Relaxed surfaces of MgB2 (P6/mmm)

Miller indices refer to the conventional cell with roughly a = 3.1 Å, c = 3.5 Å. A slab's termination, or an adsorbate's site, needn't be the most stable one. Unless it was free, the lattice is the bulk crystal's, which may come from another functional.

A (0001) slab (8 B and 4 Mg atoms), relaxed in r2SCAN with the first 6 atoms held:
12
Lattice="3.0677 0 0 -1.5339 2.6567 0 0 0 26.618" pbc="T T F"
B 1.534 0.886 10.674
B 0 1.771 10.674
Mg 0 0 12.431
B 1.534 0.886 14.187
B 0 1.771 14.187
Mg 0 0 15.944
B 1.534 0.886 7.194
B 0 1.771 7.194
Mg 0 0 8.889
B 1.534 0.886 17.709
B 0 1.771 17.709
Mg 0 0 19.405

A (11-22) slab (40 B and 20 Mg atoms), relaxed in r2SCAN:
60
Lattice="4.6645 0 0 0 10.627 0 0 0 25.8746" pbc="T T F"
Mg 0.013 0 7.116
B 2.269 0.768 7.292
B 2.269 9.859 7.292
B 1.342 1.878 8.128
B 1.342 8.749 8.128
Mg 3.611 2.653 8.276
Mg 3.611 7.974 8.276
B 1.159 3.448 8.472
B 1.159 7.179 8.472
B 0.305 0.876 9.448
B 0.261 4.443 9.385
B 0.261 6.184 9.385
B 0.305 9.751 9.448
Mg 2.649 0 9.524
Mg 2.594 5.313 9.473
B 3.979 1.765 10.592
B 3.942 3.513 10.61
B 3.942 7.114 10.61
B 3.979 8.862 10.592
Mg 1.647 2.633 10.692
Mg 1.647 7.994 10.692
Mg 0.636 0 11.798
B 2.963 0.88 11.777
B 2.962 4.432 11.764
Mg 0.622 5.313 11.795
B 2.962 6.195 11.764
B 2.963 9.747 11.777
B 1.953 1.768 12.937
Mg 4.285 2.642 12.937
B 1.953 3.536 12.937
B 1.953 7.091 12.937
Mg 4.285 7.985 12.937
B 1.953 8.859 12.937
Mg 3.27 0 14.077
B 0.943 0.88 14.098
B 0.944 4.432 14.111
Mg 3.283 5.313 14.08
B 0.944 6.195 14.111
B 0.943 9.747 14.098
Mg 2.258 2.633 15.182
Mg 2.258 7.994 15.182
B 4.591 1.765 15.283
B 4.628 3.513 15.265
B 4.628 7.114 15.265
B 4.591 8.862 15.283
Mg 1.256 0 16.35
B 3.6 0.876 16.427
Mg 1.311 5.313 16.401
B 3.6 9.751 16.427
B 3.645 4.443 16.49
B 3.645 6.184 16.49
B 2.747 3.448 17.403
B 2.747 7.179 17.403
Mg 0.295 2.653 17.599
Mg 0.295 7.974 17.599
B 2.564 1.878 17.746
B 2.564 8.749 17.746
B 1.636 0.768 18.583
B 1.636 9.859 18.583
Mg 3.892 0 18.759
